Relaxed crystal structures

CuCl2 (Pbca), relaxed in r2SCAN:
{"group": "Pbca", "cell": {"a": 3.73, "b": 5.997, "c": 11.966}, "sites": [["Cu", "4a", 0, 0, 0], ["Cl", "8c", 0.4123, 0.1918, 0.1096]]}

CuCl2 (P21/c), relaxed in r2SCAN:
{"group": "P2_1/n", "cell": {"a": 3.907, "b": 5.559, "c": 5.602, "beta": 100.11}, "sites": [["Cu", "2a", 0, 0, 0], ["Cl", "4e", 0.0297, 0.3181, 0.2702]]}

CuCl2 (C2/c), relaxed in r2SCAN:
{"group": "C2/c", "cell": {"a": 12.639, "b": 6.978, "c": 12.1, "beta": 93.94}, "sites": [["Cu", "4a", 0, 0, 0], ["Cu", "4b", 0, 0.5, 0], ["Cu", "4c", 0.25, 0.25, 0], ["Cu", "4d", 0.25, 0.25, 0.5], ["Cl", "8f", 0.0606, 0.2499, 0.1106], ["Cl", "8f", 0.3095, 0.5003, 0.1111], ["Cl", "8f", 0.8557, 0.5419, 0.109], ["Cl", "8f", 0.1052, 0.7922, 0.1084]]}

Ca2Cu3O4Cl2 (I4/mmm), relaxed in r2SCAN:
{"group": "I4/mmm", "cell": {"a": 5.382, "c": 12.013}, "sites": [["Ca", "4e", 0, 0, 0.3669], ["Cu", "4c", 0, 0.5, 0], ["Cu", "2a", 0, 0, 0], ["O", "8h", 0.2558, 0.2558, 0], ["Cl", "4d", 0, 0.5, 0.25]]}
